Relaxed surfaces of GaFeO3 (C2/m)

Miller indices refer to the conventional cell with roughly a = 12.3 Å, b = 3.1 Å, c = 5.8 Å, beta = 103.8°. A slab's termination, or an adsorbate's site, needn't be the most stable one. Unless it was free, the lattice is the bulk crystal's, which may come from another functional.

A (100) slab (8 Fe, 8 Ga and 24 O atoms), relaxed in r2SCAN:
40
Lattice="5.8513 0 0 0.0141 6.1453 0 0 0 24.374" pbc="T T F"
O 2.73 3.072 7.149
O 2.737 6.145 7.149
O 0.178 0.001 7.164
O 0.185 3.073 7.164
Fe 1.456 1.536 7.403
Fe 1.463 4.609 7.403
Ga 4.373 0.001 7.997
Ga 4.38 3.073 7.997
O 4.368 1.537 9.056
O 4.375 4.61 9.056
O 1.478 1.534 9.324
O 1.485 4.607 9.324
Ga 1.474 3.071 10.343
Ga 1.481 6.144 10.343
Fe 4.469 1.537 11.029
Fe 4.476 4.61 11.029
O 5.689 3.07 11.167
O 5.696 6.142 11.167
O 3.056 0.001 11.264
O 3.063 3.074 11.264
O 4.262 1.515 13.11
O 4.269 4.588 13.11
O 1.637 1.519 13.207
O 1.644 4.592 13.207
Fe 2.857 3.052 13.345
Fe 2.864 6.124 13.345
Ga 5.852 1.518 14.031
Ga 5.859 4.591 14.031
O 5.848 3.055 15.05
O 5.855 6.127 15.05
O 2.957 3.052 15.318
O 2.964 6.125 15.318
Ga 2.946 1.516 16.377
Ga 2.953 4.588 16.377
Fe 0.018 3.053 16.971
Fe 0.025 6.125 16.971
O 1.289 1.516 17.21
O 4.596 1.517 17.225
O 1.296 4.588 17.21
O 4.603 4.59 17.225
